Relaxed point defects in Cu2SiS3 (Cc)

Each is one defect in a periodic cell, named by the atoms that it adds and removes. Nearby atoms may have rearranged, and its site needn't be the most stable one. Unless it was free, the lattice is the bulk crystal's, which may come from another functional.

Al in place of one Si atom (AlCu32S48Si15, charge -1), relaxed in r2SCAN:
96
Lattice="3.9602 0 -11.9365 -12.6166 0 -0.0066 -6.3083 11.1034 -0.0033" pbc="T T T"
Cu -8.653 0.958 -11.926
Cu -5.468 2.719 -11.939
Cu -11.816 6.539 -11.927
Al -8.539 4.596 -11.811
Si -2.225 4.606 -11.805
Si -11.707 10.176 -11.806
Si -5.392 10.15 -11.805
S -9.674 2.825 -11.209
S -3.283 2.893 -11.238
S -6.436 4.617 -11.209
S -0.209 4.613 -11.249
S -6.469 8.444 -11.246
S -12.791 8.477 -11.239
S -3.375 10.143 -11.242
S -9.688 10.182 -11.243
S -6.494 0.848 -11.07
S -0.186 0.815 -11.057
S -3.318 6.382 -11.065
S -9.683 6.447 -11.03
Cu -9.654 2.825 -8.966
Cu -3.324 2.837 -8.969
Cu -6.482 4.581 -8.953
Cu -0.167 4.576 -8.962
Cu -12.788 8.386 -8.972
Cu -6.486 8.375 -8.975
Cu -9.644 10.139 -8.959
Cu -3.332 10.125 -8.958
Si -9.555 6.527 -8.858
Si -0.074 0.932 -8.826
Si -6.395 0.958 -8.832
Si -3.229 6.485 -8.835
S -4.373 0.941 -8.259
S -1.146 2.642 -8.254
S -7.539 6.488 -8.252
S -1.211 6.481 -8.258
S -4.306 8.19 -8.255
S 1.934 0.915 -8.234
S -7.47 2.652 -8.242
S -10.627 8.222 -8.224
S -10.628 4.723 -8.09
S -4.333 4.715 -8.08
S -13.791 10.27 -8.086
S -7.487 10.26 -8.082
Cu -10.628 0.962 -5.959
Cu -4.318 0.979 -5.973
Cu -7.472 2.721 -5.98
Cu -1.158 2.723 -5.984
Cu -13.779 6.527 -5.98
Cu -7.478 6.525 -5.974
Cu -10.62 8.288 -5.971
Cu -4.315 8.268 -5.987
Si -10.527 4.621 -5.868
Si -4.218 4.614 -5.854
Si -13.681 10.168 -5.85
Si -7.377 10.164 -5.846
S -11.594 2.908 -5.291
S -5.293 2.911 -5.268
S -8.513 4.62 -5.268
S -2.206 4.622 -5.281
S -14.755 8.46 -5.273
S -8.448 8.462 -5.263
S -11.667 10.183 -5.267
S -5.36 10.162 -5.267
S -8.472 0.836 -5.095
S -2.16 0.84 -5.096
S -11.615 6.402 -5.123
S -5.317 6.386 -5.096
Cu -11.597 2.821 -3.019
Cu -5.304 2.834 -3
Cu -8.476 4.581 -2.979
Cu -2.158 4.589 -3
Cu -14.762 8.379 -3
Cu -8.466 8.386 -2.998
Cu -11.615 10.123 -2.98
Cu -5.312 10.13 -2.979
Si -8.365 0.94 -2.854
Si -11.533 6.467 -2.881
Si -5.207 6.486 -2.855
Si -2.051 0.948 -2.849
S -6.343 0.932 -2.292
S -0.034 0.935 -2.279
S -9.436 2.639 -2.277
S -3.131 2.651 -2.288
S -9.51 6.495 -2.299
S -3.193 6.484 -2.276
S -12.588 8.191 -2.288
S -6.287 8.192 -2.289
S -12.61 4.719 -2.2
S -6.311 4.715 -2.112
S -15.769 10.265 -2.114
S -9.459 10.272 -2.111
Cu -6.288 0.964 -0.011
Cu -3.144 2.701 -0.013
Cu -9.439 6.52 -0.005
Cu -12.603 8.283 -0.017
Cu -6.297 8.258 -0.024

Al in place of one Si atom (AlCu32S48Si15, atomic moments summing to 0.9 μB), relaxed in r2SCAN:
96
Lattice="3.9602 0 -11.9365 -12.6166 0 -0.0066 -6.3083 11.1034 -0.0033" pbc="T T T"
Cu -8.659 0.951 -11.94
Cu -11.822 6.538 -11.936
Al -8.551 4.6 -11.82
Si -2.225 4.602 -11.81
Si -11.705 10.171 -11.811
Si -5.391 10.153 -11.81
S -9.668 2.818 -11.211
S -3.28 2.886 -11.239
S -6.439 4.615 -11.213
S -0.207 4.613 -11.248
S -6.468 8.445 -11.247
S -12.791 8.474 -11.239
S -3.373 10.139 -11.243
S -9.687 10.18 -11.243
S -6.493 0.846 -11.077
S -0.186 0.815 -11.061
S -3.315 6.381 -11.069
S -9.688 6.448 -11.034
Cu -9.644 2.798 -8.97
Cu -3.318 2.829 -8.972
Cu -6.491 4.582 -8.961
Cu -0.17 4.572 -8.965
Cu -12.786 8.382 -8.973
Cu -6.485 8.37 -8.975
Cu -9.647 10.13 -8.962
Cu -3.333 10.12 -8.963
Si -9.564 6.518 -8.861
Si -6.386 0.944 -8.837
Si -0.075 0.925 -8.829
Si -3.224 6.483 -8.837
S -4.367 0.935 -8.26
S -1.144 2.638 -8.253
S -7.537 6.484 -8.256
S -1.206 6.478 -8.257
S -4.304 8.187 -8.258
S 1.936 0.905 -8.234
S -7.465 2.647 -8.249
S -10.626 8.215 -8.224
S -10.628 4.708 -8.095
S -4.327 4.709 -8.084
S -13.792 10.268 -8.091
S -7.489 10.255 -8.085
Cu -10.63 0.952 -5.963
Cu -4.319 0.973 -5.978
Cu -7.468 2.723 -5.986
Cu -1.157 2.723 -5.986
Cu -13.78 6.525 -5.982
Cu -7.483 6.523 -5.981
Cu -10.62 8.285 -5.971
Cu -4.315 8.265 -5.989
Si -10.532 4.616 -5.87
Si -4.217 4.609 -5.854
Si -13.681 10.164 -5.853
Si -7.376 10.16 -5.847
S -11.593 2.899 -5.292
S -5.292 2.904 -5.269
S -8.511 4.618 -5.27
S -2.202 4.62 -5.28
S -14.757 8.458 -5.276
S -8.449 8.455 -5.263
S -11.666 10.179 -5.27
S -5.358 10.156 -5.266
S -8.471 0.837 -5.102
S -2.161 0.837 -5.1
S -11.614 6.398 -5.125
S -5.317 6.381 -5.101
Cu -11.592 2.802 -3.027
Cu -5.302 2.826 -3.002
Cu -8.48 4.577 -2.989
Cu -2.163 4.584 -3.004
Cu -14.762 8.376 -3.004
Cu -8.468 8.373 -2.997
Cu -11.619 10.118 -2.985
Cu -5.314 10.124 -2.982
Si -8.361 0.932 -2.857
Si -2.053 0.939 -2.855
Si -11.544 6.46 -2.885
Si -5.208 6.482 -2.861
S -6.341 0.928 -2.294
S -0.033 0.928 -2.28
S -9.436 2.638 -2.277
S -3.131 2.646 -2.287
S -9.513 6.483 -2.297
S -3.191 6.481 -2.281
S -12.589 8.186 -2.288
S -6.286 8.188 -2.291
S -12.61 4.703 -2.206
S -6.31 4.708 -2.116
S -15.769 10.261 -2.119
S -9.461 10.266 -2.115
Cu -6.288 0.958 -0.015
Cu -9.425 2.727 -0.006
Cu -3.135 2.707 -0.017
Cu -9.453 6.516 -0.013
Cu -12.6 8.286 -0.019
Cu -6.293 8.259 -0.027

Ga in place of one Si atom (Cu32GaS48Si15, charge -1), relaxed in r2SCAN:
96
Lattice="3.9602 0 -11.9365 -12.6166 0 -0.0066 -6.3083 11.1034 -0.0033" pbc="T T T"
Cu -8.654 0.947 -11.921
Cu -5.455 2.715 -11.935
Cu -11.818 6.541 -11.922
Cu -5.469 6.525 -11.933
Ga -8.525 4.576 -11.792
Si -2.221 4.605 -11.805
Si -5.391 10.148 -11.804
Si -11.705 10.177 -11.804
S -9.687 2.796 -11.186
S -3.274 2.89 -11.233
S -6.4 4.615 -11.198
S -0.206 4.613 -11.247
S -6.469 8.443 -11.245
S -12.792 8.479 -11.236
S -3.374 10.136 -11.237
S -9.688 10.185 -11.238
S -6.492 0.849 -11.069
S -0.185 0.813 -11.055
S -3.31 6.382 -11.063
S -9.693 6.463 -11.026
Cu -3.322 2.835 -8.965
Cu -0.165 4.575 -8.96
Cu -12.788 8.387 -8.968
Cu -6.486 8.374 -8.973
Cu -9.646 10.141 -8.953
Cu -3.331 10.121 -8.954
Cu -9.66 2.813 -8.946
Cu -6.473 4.58 -8.947
Si -9.556 6.53 -8.86
Si -0.074 0.928 -8.823
Si -6.394 0.958 -8.83
Si -3.225 6.484 -8.832
S -4.373 0.942 -8.254
S -1.143 2.64 -8.253
S -7.539 6.486 -8.253
S -1.207 6.481 -8.256
S -4.305 8.187 -8.253
S 1.933 0.905 -8.225
S -7.47 2.653 -8.24
S -10.627 8.224 -8.219
S -10.627 4.724 -8.089
S -4.329 4.714 -8.076
S -13.791 10.271 -8.084
S -7.488 10.258 -8.08
Cu -4.317 0.978 -5.968
Cu -7.472 2.721 -5.976
Cu -1.158 2.721 -5.983
Cu -13.778 6.527 -5.978
Cu -7.478 6.524 -5.973
Cu -10.619 8.29 -5.966
Cu -4.315 8.266 -5.985
Cu -10.627 0.955 -5.95
Si -10.526 4.62 -5.867
Si -4.216 4.613 -5.851
Si -13.679 10.167 -5.847
Si -7.376 10.162 -5.842
S -11.592 2.905 -5.296
S -5.293 2.911 -5.266
S -8.512 4.619 -5.264
S -2.203 4.622 -5.279
S -14.754 8.46 -5.272
S -8.447 8.46 -5.262
S -11.665 10.183 -5.262
S -5.359 10.157 -5.26
S -8.47 0.835 -5.093
S -2.159 0.838 -5.093
S -11.613 6.402 -5.125
S -5.316 6.385 -5.094
Cu -11.592 2.82 -3.024
Cu -5.303 2.833 -2.997
Cu -8.477 4.581 -2.974
Cu -2.155 4.592 -2.999
Cu -14.761 8.378 -2.999
Cu -8.469 8.382 -2.995
Cu -11.615 10.119 -2.974
Cu -5.313 10.129 -2.971
Si -8.363 0.938 -2.852
Si -11.536 6.461 -2.88
Si -5.206 6.486 -2.854
Si -2.048 0.948 -2.846
S -6.34 0.931 -2.291
S -0.03 0.936 -2.275
S -9.435 2.637 -2.275
S -3.128 2.652 -2.288
S -9.513 6.493 -2.294
S -3.193 6.484 -2.273
S -12.588 8.187 -2.284
S -6.288 8.19 -2.289
S -12.61 4.71 -2.22
S -6.31 4.713 -2.111
S -15.767 10.263 -2.112
S -9.457 10.272 -2.108
Cu -6.285 0.961 -0.011
Cu -3.145 2.7 -0.014
Cu -12.604 8.286 -0.011
Cu -6.294 8.257 -0.025

Ga in place of one Si atom (Cu32GaS48Si15, atomic moments summing to 0.9 μB), relaxed in r2SCAN:
96
Lattice="3.9602 0 -11.9365 -12.6166 0 -0.0066 -6.3083 11.1034 -0.0033" pbc="T T T"
Cu -8.66 0.941 -11.938
Cu -5.454 2.722 -11.94
Cu -11.824 6.539 -11.933
Cu -5.483 6.519 -11.94
Ga -8.537 4.583 -11.8
Si -2.222 4.6 -11.811
Si -11.703 10.171 -11.811
Si -5.39 10.151 -11.81
S -9.681 2.789 -11.191
S -3.272 2.883 -11.236
S -6.404 4.612 -11.201
S -0.205 4.612 -11.247
S -6.468 8.443 -11.246
S -12.792 8.476 -11.237
S -3.373 10.133 -11.24
S -9.688 10.182 -11.24
S -6.492 0.846 -11.077
S -0.186 0.813 -11.06
S -3.31 6.381 -11.067
S -9.698 6.464 -11.031
Cu -9.649 2.787 -8.954
Cu -3.316 2.828 -8.969
Cu -6.482 4.581 -8.956
Cu -0.168 4.572 -8.964
Cu -12.786 8.383 -8.971
Cu -6.485 8.367 -8.974
Cu -9.648 10.13 -8.958
Cu -3.332 10.115 -8.961
Si -9.564 6.521 -8.864
Si -6.385 0.945 -8.836
Si -0.076 0.922 -8.827
Si -3.223 6.483 -8.835
S -4.366 0.936 -8.258
S -1.142 2.637 -8.253
S -7.537 6.481 -8.258
S -1.204 6.477 -8.257
S -4.304 8.184 -8.256
S 1.934 0.896 -8.228
S -7.464 2.649 -8.248
S -10.626 8.216 -8.22
S -10.626 4.708 -8.096
S -4.324 4.708 -8.082
S -13.792 10.269 -8.091
S -7.49 10.253 -8.084
Cu -10.629 0.947 -5.957
Cu -4.319 0.971 -5.975
Cu -7.468 2.724 -5.984
Cu -1.158 2.721 -5.986
Cu -13.779 6.524 -5.983
Cu -7.482 6.52 -5.982
Cu -10.619 8.286 -5.967
Cu -4.314 8.263 -5.988
Si -10.531 4.616 -5.87
Si -4.216 4.608 -5.853
Si -13.679 10.163 -5.852
Si -7.375 10.158 -5.845
S -11.593 2.896 -5.298
S -5.291 2.904 -5.269
S -8.511 4.617 -5.269
S -2.201 4.619 -5.28
S -14.756 8.457 -5.276
S -8.447 8.453 -5.262
S -11.665 10.178 -5.266
S -5.358 10.153 -5.262
S -8.469 0.836 -5.101
S -2.16 0.835 -5.099
S -11.613 6.397 -5.127
S -5.317 6.38 -5.102
Cu -11.589 2.802 -3.034
Cu -5.301 2.826 -3.002
Cu -8.481 4.577 -2.987
Cu -2.158 4.587 -3.004
Cu -14.761 8.375 -3.004
Cu -8.472 8.368 -2.995
Cu -11.62 10.114 -2.981
Cu -5.314 10.123 -2.978
Si -8.359 0.931 -2.856
Si -2.052 0.939 -2.853
Si -11.546 6.453 -2.884
Si -5.208 6.481 -2.861
S -6.338 0.927 -2.294
S -0.03 0.929 -2.279
S -9.435 2.636 -2.276
S -3.129 2.647 -2.287
S -9.516 6.479 -2.292
S -3.192 6.481 -2.279
S -12.589 8.181 -2.285
S -6.289 8.186 -2.292
S -12.611 4.693 -2.223
S -6.31 4.707 -2.117
S -15.768 10.26 -2.119
S -9.461 10.265 -2.114
Cu -6.286 0.955 -0.015
Cu -3.137 2.706 -0.017
Cu -12.6 8.288 -0.014
Cu -6.291 8.256 -0.029

Sb in place of one Si atom (Cu16S24SbSi7, charge -1), loosely relaxed in r2SCAN:
48
Lattice="-5.1343 5.5517 5.9666 -5.1343 -5.5517 5.9666 7.4823 5.5517 5.9733" pbc="T T T"
Cu -1.032 -0.944 3.033
Cu -1.109 2.788 3.023
S -2.157 0.893 3.713
S 1.111 2.628 3.701
Sb -4.77 -0.76 5.968
Cu -1.944 0.884 6.016
Cu -5.135 2.72 5.974
Cu 1.19 2.751 5.961
Si -1.936 4.582 6.043
Si 4.493 4.631 6.07
S 3.396 2.912 6.546
S -2.94 2.839 6.647
S 0.086 4.623 6.555
S 6.486 4.627 6.718
S 0.278 0.846 6.815
S -2.603 -0.997 7.052
Cu 3.428 2.746 8.821
Cu -0.004 4.633 8.812
Cu -2.987 2.82 8.915
Si 3.345 6.414 8.903
Si -6.128 1.042 9.145
Si 0.316 0.96 9.052
S 2.233 4.636 9.138
Si -2.918 6.5 9.072
Cu -2.977 -0.966 9.259
S 2.328 0.937 9.647
S -4.075 0.971 9.641
S -0.786 2.664 9.584
S -0.895 6.504 9.626
S 2.365 8.144 9.659
S -7.184 -0.817 9.801
S -0.731 -0.842 9.825
S -7.159 2.74 9.829
S -3.966 4.695 9.811
Cu -0.661 2.8 11.842
Cu -3.88 0.914 11.902
Cu 2.345 0.97 11.934
Cu -0.842 6.494 11.91
Cu -7.024 2.676 12.08
Si -3.811 4.583 12.054
S -1.698 0.924 12.633
S -4.801 2.842 12.648
S -1.795 4.599 12.622
S 1.409 2.84 12.723
S -8.118 0.817 12.8
S 1.169 6.61 12.999
Cu -4.923 2.813 14.911
Cu -1.861 4.541 14.915

Sb in place of one Si atom (Cu16S24SbSi7, atomic moments summing to 0.8 μB), loosely relaxed in r2SCAN:
48
Lattice="-5.1343 5.5517 5.9666 -5.1343 -5.5517 5.9666 7.4823 5.5517 5.9733" pbc="T T T"
Cu -1.003 -0.96 3.012
Cu -1.049 2.77 3.104
S -2.112 0.878 3.707
S 1.17 2.649 3.691
Sb -4.965 -0.936 6.019
Cu -1.986 0.933 5.997
Cu -5.125 2.725 5.956
Cu 1.181 2.742 5.956
Si -1.92 4.598 6.057
Si 4.464 4.62 6.062
S 3.372 2.909 6.575
S 0.107 4.624 6.57
S -2.952 2.874 6.664
S 6.463 4.604 6.7
S 0.232 0.855 6.81
S -2.722 -0.967 6.904
Cu 3.418 2.761 8.846
Cu 0.098 4.636 8.83
Cu -2.957 2.821 8.934
Si 3.395 6.473 8.924
Cu -2.931 -0.962 9.135
Si -6.081 1.018 9.131
Si 0.315 0.974 9.051
Si -2.887 6.498 9.067
S 2.303 4.671 9.281
S -4.036 0.957 9.632
S -0.761 2.689 9.606
S -0.864 6.499 9.628
S 2.374 8.175 9.648
S 2.326 0.949 9.657
S -7.157 -0.819 9.804
S -0.735 -0.834 9.804
S -7.128 2.72 9.773
S -3.951 4.703 9.805
Cu -3.916 0.933 11.899
Cu 2.336 0.938 11.943
Cu -0.743 2.785 11.872
Cu -0.831 6.511 11.918
Cu -7.029 2.707 12.029
Si -3.832 4.605 12.05
S -4.833 2.862 12.64
S -1.818 4.623 12.631
S -1.746 0.897 12.657
S -8.11 0.838 12.79
S 1.299 2.705 12.807
S 1.214 6.595 12.946
Cu -4.921 2.817 14.904
Cu -1.838 4.568 14.92

Sb in place of one Si atom (Cu32S48SbSi15, charge +1), relaxed in r2SCAN:
96
Lattice="3.9602 0 -11.9365 -12.6166 0 -0.0066 -6.3083 11.1034 -0.0033" pbc="T T T"
Cu -8.663 0.88 -11.928
Cu -5.438 6.515 -11.91
Cu -11.868 6.569 -11.929
Cu -8.645 8.314 -11.926
Sb -8.534 4.62 -11.824
Si -2.215 4.607 -11.821
Si -5.4 10.135 -11.818
Si -11.708 10.177 -11.823
S -3.248 2.884 -11.217
S -6.246 4.565 -11.153
S -0.203 4.615 -11.24
S -6.47 8.428 -11.232
S -12.812 8.499 -11.224
S -3.389 10.111 -11.218
S -9.701 10.199 -11.219
S -6.493 0.849 -11.071
S -0.206 0.793 -11.067
S -9.74 2.679 -11.142
S -3.286 6.391 -11.067
S -9.806 6.611 -10.953
Cu -3.311 2.839 -8.951
Cu -0.17 4.589 -8.955
Cu -12.791 8.408 -8.96
Cu -6.474 8.394 -8.964
Cu -9.674 2.788 -8.92
Cu -6.444 4.596 -8.923
Cu -3.338 10.122 -8.936
Cu -9.659 10.156 -8.933
Si -0.094 0.922 -8.827
Si -6.391 0.959 -8.824
Si -3.215 6.503 -8.826
Si -9.575 6.564 -8.762
S -1.139 2.649 -8.266
S -7.473 2.668 -8.251
S -7.535 6.501 -8.258
S -1.198 6.496 -8.261
S 1.92 0.896 -8.229
S -4.377 0.961 -8.241
S -4.306 8.194 -8.243
S -10.647 8.262 -8.186
S -10.637 4.734 -8.089
S -4.307 4.72 -8.078
S -13.798 10.285 -8.079
S -7.497 10.259 -8.077
Cu -10.638 0.952 -5.954
Cu -4.321 0.974 -5.956
Cu -7.474 2.722 -5.976
Cu -1.163 2.698 -6.004
Cu -13.78 6.519 -5.987
Cu -7.471 6.516 -5.97
Cu -4.308 8.262 -5.975
Si -10.517 4.614 -5.863
Cu -10.599 8.328 -5.933
Si -4.227 4.609 -5.846
Si -13.685 10.166 -5.842
Si -7.368 10.159 -5.836
S -11.603 2.901 -5.326
S -5.299 2.906 -5.266
S -8.508 4.617 -5.262
S -2.2 4.608 -5.307
S -14.751 8.45 -5.274
S -5.352 10.156 -5.254
S -11.612 6.418 -5.166
S -8.432 8.452 -5.246
S -11.674 10.194 -5.242
S -8.48 0.84 -5.104
S -2.164 0.832 -5.09
S -5.317 6.386 -5.101
Cu -11.561 2.774 -3.066
Cu -5.294 2.854 -3.005
Cu -8.471 4.591 -2.972
Cu -2.161 4.598 -3.045
Cu -14.762 8.393 -3.007
Cu -8.464 8.376 -2.979
Cu -11.632 10.126 -2.96
Cu -5.311 10.137 -2.969
Si -8.351 0.934 -2.871
Si -2.058 0.946 -2.854
Si -11.512 6.513 -2.948
Si -5.208 6.493 -2.866
S -12.604 4.675 -2.43
S -6.335 0.948 -2.297
S -0.036 0.934 -2.272
S -9.426 2.643 -2.29
S -3.123 2.663 -2.278
S -9.52 6.48 -2.273
S -3.191 6.491 -2.279
S -12.6 8.18 -2.273
S -6.285 8.197 -2.298
S -6.311 4.718 -2.116
S -15.767 10.269 -2.122
S -9.464 10.266 -2.116
Cu -6.293 0.953 -0.03
Cu -9.339 2.68 -0.033
Cu -3.189 2.675 -0.006
Cu -6.292 8.252 -0.049

As in place of one S atom (AsCu16S23Si8, charge +1), relaxed in r2SCAN:
48
Lattice="-5.1343 5.5517 5.9666 -5.1343 -5.5517 5.9666 7.4823 5.5517 5.9733" pbc="T T T"
Cu -0.984 -0.967 2.95
Cu -1.021 2.751 3.003
S 1.186 2.671 3.644
S -2.039 0.87 3.731
Cu 1.224 2.774 5.909
Cu -5.135 -4.565 5.97
Cu -1.953 1.047 5.962
Cu -5.129 2.716 5.971
Si -5.09 -0.961 6.122
Si -1.871 4.632 6.091
Si 4.458 4.602 6.117
As -2.888 -0.912 6.737
S -2.94 2.926 6.673
S 3.38 2.89 6.684
S 0.156 4.62 6.672
S 6.483 4.622 6.674
S 0.252 0.874 6.8
Cu -2.954 2.818 8.932
Cu 3.366 2.813 8.941
Si -6.053 0.939 9.046
Cu 0.183 4.59 8.963
Si -2.842 6.502 9.035
Cu -2.963 -0.94 9.114
Si 0.311 0.955 9.063
Si 3.401 6.464 9.098
S -4.006 0.962 9.635
S -0.777 2.653 9.643
S -0.839 6.503 9.641
S 2.323 0.931 9.661
S -7.077 2.677 9.669
S 2.383 8.203 9.674
S -7.109 -0.848 9.815
S -0.76 -0.849 9.824
S -3.934 4.729 9.783
S 2.328 4.677 9.819
Cu -3.936 0.935 11.908
Cu -7.065 2.727 11.92
Cu -0.831 2.714 11.907
Cu -0.839 6.51 11.92
Si -3.826 4.608 12.041
S -4.859 2.873 12.622
S -1.821 4.612 12.635
S 1.32 2.864 12.678
S -1.77 0.832 12.808
S -8.085 0.873 12.759
S 1.306 6.416 12.797
Cu -4.915 2.818 14.889
Cu -1.799 4.578 14.927

As in place of one S atom (AsCu16S23Si8, charge +3), loosely relaxed in r2SCAN:
48
Lattice="-5.1343 5.5517 5.9666 -5.1343 -5.5517 5.9666 7.4823 5.5517 5.9733" pbc="T T T"
Cu -0.991 -0.967 3.003
S -2.017 0.924 3.719
As 1.123 2.836 3.739
Cu -1.997 0.924 5.993
Cu -5.108 2.737 5.974
Si -5.049 -0.942 6.09
Cu 1.224 2.786 6.075
Si -1.91 4.609 6.104
Si 4.419 4.608 6.092
S -3.003 -0.98 6.671
S 3.381 2.838 6.669
S -2.943 2.866 6.704
S 0.131 4.639 6.688
S 6.442 4.595 6.685
S 0.191 0.863 6.814
Cu -6.2 -2.729 8.902
Cu -2.954 -0.818 8.893
Cu 3.351 2.757 8.914
Cu -2.887 2.813 8.957
Cu 0.196 4.587 8.955
Si 0.294 0.937 9.079
Si -6.036 0.957 9.062
Si -2.865 6.473 9.068
Si 3.438 6.477 9.081
S -7.11 2.681 9.638
S -0.821 6.481 9.636
S 2.314 0.914 9.676
S -4.017 0.999 9.683
S -0.754 2.671 9.691
S 2.385 8.204 9.682
S -0.804 -0.858 9.809
S -7.14 -0.817 9.823
S -3.951 4.684 9.811
S 2.362 4.671 9.811
Cu 2.341 0.919 11.947
Cu -7.064 2.727 11.893
Cu -0.775 2.743 11.945
Cu -0.812 6.479 11.891
Cu -3.994 0.966 11.959
Si -3.847 4.605 12.051
S 1.394 2.848 12.654
S -4.924 2.898 12.664
S -1.828 4.614 12.668
S -1.802 0.844 12.797
S -8.106 0.859 12.771
S 1.357 6.399 12.787
Cu -4.883 2.8 14.925
Cu -1.818 4.564 14.943

As in place of one S atom (AsCu16S23Si8, atomic moments summing to 0.7 μB), relaxed in r2SCAN:
48
Lattice="-5.1343 5.5517 5.9666 -5.1343 -5.5517 5.9666 7.4823 5.5517 5.9733" pbc="T T T"
Cu -0.958 -0.954 2.973
S -2.031 0.919 3.657
As 1.13 2.792 3.751
Cu -1.965 0.97 5.945
Cu -5.125 -4.622 5.956
Cu -5.117 2.718 5.953
Si -5.011 -0.961 6.073
Cu 1.185 2.755 6.095
Si -1.886 4.617 6.08
Si 4.433 4.588 6.064
S -2.985 -0.928 6.622
S -2.93 2.887 6.654
S 3.389 2.853 6.658
S 6.449 4.596 6.651
S 0.131 4.651 6.688
S 0.199 0.825 6.823
Cu -6.203 -2.718 8.91
Cu -2.909 -0.921 8.901
Cu -2.93 2.817 8.919
Cu 3.374 2.791 8.922
Cu 0.173 4.559 8.97
Si 0.311 0.92 9.067
Si -6.002 0.955 9.05
Si -2.855 6.514 9.078
Si 3.435 6.465 9.059
S 2.329 0.917 9.646
S -3.987 0.956 9.632
S -7.07 2.672 9.629
S -0.816 6.466 9.646
S 2.385 8.185 9.65
S -0.765 2.631 9.658
S -0.78 -0.854 9.785
S -7.125 -0.808 9.801
S -3.932 4.672 9.788
S 2.353 4.67 9.799
Cu -3.966 0.962 11.913
Cu -7.095 2.721 11.904
Cu -0.778 2.703 11.933
Cu -0.785 6.472 11.925
Si -3.844 4.586 12.017
S -4.915 2.888 12.635
S 1.408 2.864 12.634
S -1.829 4.588 12.628
S -8.091 0.84 12.764
S -1.796 0.816 12.775
S 1.378 6.377 12.777
Cu -4.921 2.8 14.904
Cu -1.803 4.561 14.912

As in place of one S atom (AsCu16S23Si8, charge +2, atomic moments summing to 0.8 μB), relaxed in r2SCAN:
48
Lattice="-5.1343 5.5517 5.9666 -5.1343 -5.5517 5.9666 7.4823 5.5517 5.9733" pbc="T T T"
Cu -0.976 -0.962 2.987
S -2.027 0.913 3.708
As 1.124 2.831 3.751
Cu -5.135 -4.622 5.967
Cu -1.992 0.943 5.982
Cu -5.121 2.728 5.965
Si -5.043 -0.949 6.095
Cu 1.203 2.807 6.09
Si -1.908 4.612 6.104
Si 4.426 4.602 6.084
S -3.002 -0.96 6.667
S 3.378 2.836 6.654
S -2.95 2.876 6.686
S 6.442 4.598 6.674
S 0.125 4.667 6.704
S 0.196 0.866 6.823
Cu -6.209 -2.729 8.925
Cu -2.947 -0.835 8.906
Cu -2.911 2.839 8.941
Cu 3.366 2.757 8.903
Cu 0.18 4.572 8.973
Si 0.297 0.94 9.087
Si -6.032 0.959 9.065
Si -2.859 6.485 9.072
Si 3.424 6.477 9.087
S -7.1 2.683 9.642
S -0.822 6.479 9.646
S 2.317 0.909 9.669
S -4.013 1.005 9.668
S -0.771 2.661 9.693
S 2.361 8.194 9.675
S -0.799 -0.853 9.8
S -7.14 -0.817 9.824
S -3.952 4.695 9.809
S 2.361 4.662 9.817
Cu -3.971 0.972 11.94
Cu -7.079 2.735 11.897
Cu -0.791 6.466 11.911
Cu -0.762 2.719 11.957
Si -3.844 4.606 12.045
S -4.922 2.9 12.645
S 1.406 2.845 12.67
S -1.828 4.6 12.658
S -1.798 0.829 12.803
S -8.101 0.857 12.776
S 1.362 6.392 12.795
Cu -4.92 2.802 14.902
Cu -1.811 4.551 14.941

As in place of one S atom (AsCu32S47Si16, charge -1), relaxed in r2SCAN:
96
Lattice="3.9602 0 -11.9365 -12.6166 0 -0.0066 -6.3083 11.1034 -0.0033" pbc="T T T"
Cu -8.656 0.984 -11.929
Cu -11.814 6.513 -11.925
Si -8.474 4.59 -11.774
Si -2.229 4.602 -11.805
Si -11.708 10.15 -11.806
Si -5.393 10.176 -11.814
S -9.66 2.903 -11.259
S -6.463 8.468 -11.263
S -3.266 2.877 -11.239
As -6.341 4.611 -11.207
S -0.216 4.61 -11.225
S -12.785 8.445 -11.238
S -9.688 10.159 -11.237
S -3.375 10.174 -11.234
S -6.497 0.817 -11.075
S -0.189 0.845 -11.071
S -9.678 6.383 -11.069
S -3.297 6.398 -11.07
Cu -9.632 2.849 -9.008
Cu -3.327 2.853 -8.972
Cu -12.79 8.376 -8.971
Cu -6.482 8.39 -9.003
Cu -6.508 4.594 -8.899
Cu -0.182 4.588 -8.935
Si -9.545 6.508 -8.857
Cu -9.65 10.142 -8.943
Cu -3.339 10.139 -8.941
Si -6.393 0.95 -8.835
Si -0.078 0.953 -8.834
Si -3.239 6.485 -8.837
S -4.374 0.949 -8.254
S 1.938 0.949 -8.255
S -10.627 8.206 -8.251
S -4.313 8.195 -8.261
S -7.483 2.633 -8.229
S -1.157 2.652 -8.243
S -7.544 6.521 -8.228
S -1.226 6.485 -8.239
S -10.638 4.723 -8.092
S -4.35 4.718 -8.067
S -13.792 10.26 -8.099
S -7.485 10.276 -8.097
Cu -10.624 0.96 -5.975
Cu -4.326 0.963 -5.962
Cu -7.468 2.704 -5.974
Cu -1.158 2.719 -5.972
Cu -13.791 6.511 -5.96
Cu -10.623 8.258 -5.986
Cu -4.315 8.26 -5.991
Si -10.532 4.61 -5.861
Cu -7.492 6.512 -5.946
Si -13.683 10.146 -5.865
Si -7.372 10.168 -5.86
Si -4.21 4.609 -5.844
S -11.598 2.897 -5.284
S -5.293 2.904 -5.267
S -8.518 4.602 -5.265
S -14.763 8.448 -5.27
S -8.452 8.47 -5.285
S -11.668 10.156 -5.277
S -5.357 10.162 -5.27
S -2.201 4.611 -5.247
S -8.47 0.812 -5.118
S -2.166 0.839 -5.105
S -11.634 6.383 -5.117
S -5.323 6.385 -5.098
Cu -5.31 2.845 -3
Cu -11.611 2.855 -3.014
Cu -8.48 4.59 -2.966
Cu -2.164 4.594 -2.964
Cu -14.762 8.389 -3
Cu -8.458 8.418 -3.031
Cu -11.62 10.126 -2.984
Cu -5.318 10.144 -2.973
Si -8.369 0.93 -2.878
Si -2.056 0.953 -2.863
Si -11.533 6.476 -2.867
Si -5.218 6.497 -2.861
S -6.347 0.934 -2.307
S -0.04 0.952 -2.286
S -9.436 2.632 -2.308
S -3.142 2.651 -2.289
S -9.498 6.525 -2.348
S -3.205 6.496 -2.276
S -12.595 8.195 -2.284
S -6.296 8.205 -2.29
S -12.64 4.72 -2.142
S -6.317 4.722 -2.112
S -15.776 10.262 -2.116
S -9.464 10.285 -2.122
Cu -9.405 2.622 -0.06
Cu -9.417 6.59 -0.069
Cu -6.292 0.946 -0.027
Cu -3.148 2.717 -0.017
Cu -12.608 8.249 -0.006
Cu -6.294 8.281 -0.021
